Relaxed structures from a DFT study of Ir (Fm-3m); in compression along [100]

They can include metastable forms, forms that only their symmetry keeps from distorting, and reference structures, such as a clean host or a free molecule. Many lattices were held, and may come from another functional.

The crystal (Ir), relaxed in r2SCAN with its compressive strain held at 0.8% and its other strains free:
{"group": "I4/mmm", "cell": {"a": 2.724, "c": 3.813}, "sites": [["Ir", "2a", 0, 0, 0]]}

The crystal (Ir), relaxed in r2SCAN with its compressive strain held at 2% and its other strains free:
{"group": "I4/mmm", "cell": {"a": 2.734, "c": 3.767}, "sites": [["Ir", "2a", 0, 0, 0]]}

The crystal (Ir), relaxed in r2SCAN with its compressive strain held at 4% and its other strains free:
{"group": "I4/mmm", "cell": {"a": 2.752, "c": 3.69}, "sites": [["Ir", "2a", 0, 0, 0]]}

The crystal (Ir), relaxed in r2SCAN with its compressive strain held at 6% and its other strains free:
{"group": "I4/mmm", "cell": {"a": 2.772, "c": 3.613}, "sites": [["Ir", "2a", 0, 0, 0]]}

The crystal (Ir), relaxed in r2SCAN with its compressive strain held at 8% and its other strains free:
{"group": "I4/mmm", "cell": {"a": 2.795, "c": 3.536}, "sites": [["Ir", "2a", 0, 0, 0]]}

The crystal (Ir), relaxed in r2SCAN with its compressive strain held at 10% and its other strains free:
{"group": "I4/mmm", "cell": {"a": 2.822, "c": 3.459}, "sites": [["Ir", "2a", 0, 0, 0]]}

The crystal (Ir), relaxed in r2SCAN with its compressive strain held at 12% and its other strains free:
{"group": "I4/mmm", "cell": {"a": 2.852, "c": 3.382}, "sites": [["Ir", "2a", 0, 0, 0]]}

The crystal (Ir), relaxed in r2SCAN with its compressive strain held at 16% and its other strains free:
{"group": "I4/mmm", "cell": {"a": 2.937, "c": 3.229}, "sites": [["Ir", "2a", 0, 0, 0]]}

The crystal (Ir), relaxed in r2SCAN with its compressive strain held at 15% and its other strains free:
{"group": "I4/mmm", "cell": {"a": 2.911, "c": 3.267}, "sites": [["Ir", "2a", 0, 0, 0]]}

The crystal (Ir), relaxed in r2SCAN with its compressive strain held at 14% and its other strains free:
{"group": "I4/mmm", "cell": {"a": 2.89, "c": 3.305}, "sites": [["Ir", "2a", 0, 0, 0]]}

The crystal (Ir), relaxed in PBEsol with its compressive strain held at 0.8% and its other strains free:
{"group": "I4/mmm", "cell": {"a": 2.714, "c": 3.799}, "sites": [["Ir", "2a", 0, 0, 0]]}

The crystal (Ir), relaxed in PBEsol with its compressive strain held at 2% and its other strains free:
{"group": "I4/mmm", "cell": {"a": 2.724, "c": 3.753}, "sites": [["Ir", "2a", 0, 0, 0]]}

The crystal (Ir), relaxed in PBEsol with its compressive strain held at 4% and its other strains free:
{"group": "I4/mmm", "cell": {"a": 2.742, "c": 3.677}, "sites": [["Ir", "2a", 0, 0, 0]]}

The crystal (Ir), relaxed in PBEsol with its compressive strain held at 6% and its other strains free:
{"group": "I4/mmm", "cell": {"a": 2.763, "c": 3.6}, "sites": [["Ir", "2a", 0, 0, 0]]}

The crystal (Ir), relaxed in PBEsol with its compressive strain held at 8% and its other strains free:
{"group": "I4/mmm", "cell": {"a": 2.786, "c": 3.523}, "sites": [["Ir", "2a", 0, 0, 0]]}

The crystal (Ir), relaxed in PBEsol with its compressive strain held at 10% and its other strains free:
{"group": "I4/mmm", "cell": {"a": 2.813, "c": 3.447}, "sites": [["Ir", "2a", 0, 0, 0]]}

The crystal (Ir), relaxed in PBEsol with its compressive strain held at 12% and its other strains free:
{"group": "I4/mmm", "cell": {"a": 2.843, "c": 3.37}, "sites": [["Ir", "2a", 0, 0, 0]]}

The crystal (Ir), relaxed in PBEsol with its compressive strain held at 16% and its other strains free:
{"group": "I4/mmm", "cell": {"a": 2.928, "c": 3.217}, "sites": [["Ir", "2a", 0, 0, 0]]}

The crystal (Ir), relaxed in PBEsol with its compressive strain held at 15% and its other strains free:
{"group": "I4/mmm", "cell": {"a": 2.902, "c": 3.255}, "sites": [["Ir", "2a", 0, 0, 0]]}

The crystal (Ir), relaxed in PBEsol with its compressive strain held at 14% and its other strains free:
{"group": "I4/mmm", "cell": {"a": 2.881, "c": 3.294}, "sites": [["Ir", "2a", 0, 0, 0]]}

The crystal (Ir), relaxed in RPBE with its compressive strain held at 0.8% and its other strains free:
{"group": "I4/mmm", "cell": {"a": 2.754, "c": 3.854}, "sites": [["Ir", "2a", 0, 0, 0]]}

The crystal (Ir), relaxed in RPBE with its compressive strain held at 2% and its other strains free:
{"group": "I4/mmm", "cell": {"a": 2.764, "c": 3.808}, "sites": [["Ir", "2a", 0, 0, 0]]}

The crystal (Ir), relaxed in RPBE with its compressive strain held at 4% and its other strains free:
{"group": "I4/mmm", "cell": {"a": 2.782, "c": 3.73}, "sites": [["Ir", "2a", 0, 0, 0]]}

The crystal (Ir), relaxed in RPBE with its compressive strain held at 6% and its other strains free:
{"group": "I4/mmm", "cell": {"a": 2.802, "c": 3.652}, "sites": [["Ir", "2a", 0, 0, 0]]}

The crystal (Ir), relaxed in RPBE with its compressive strain held at 8% and its other strains free:
{"group": "I4/mmm", "cell": {"a": 2.826, "c": 3.575}, "sites": [["Ir", "2a", 0, 0, 0]]}

The crystal (Ir), relaxed in RPBE with its compressive strain held at 10% and its other strains free:
{"group": "I4/mmm", "cell": {"a": 2.853, "c": 3.497}, "sites": [["Ir", "2a", 0, 0, 0]]}

The crystal (Ir), relaxed in RPBE with its compressive strain held at 12% and its other strains free:
{"group": "I4/mmm", "cell": {"a": 2.884, "c": 3.419}, "sites": [["Ir", "2a", 0, 0, 0]]}

The crystal (Ir), relaxed in RPBE with its compressive strain held at 16% and its other strains free:
{"group": "I4/mmm", "cell": {"a": 2.973, "c": 3.264}, "sites": [["Ir", "2a", 0, 0, 0]]}

The crystal (Ir), relaxed in RPBE with its compressive strain held at 15% and its other strains free:
{"group": "I4/mmm", "cell": {"a": 2.945, "c": 3.303}, "sites": [["Ir", "2a", 0, 0, 0]]}

The crystal (Ir), relaxed in RPBE with its compressive strain held at 14% and its other strains free:
{"group": "I4/mmm", "cell": {"a": 2.924, "c": 3.341}, "sites": [["Ir", "2a", 0, 0, 0]]}
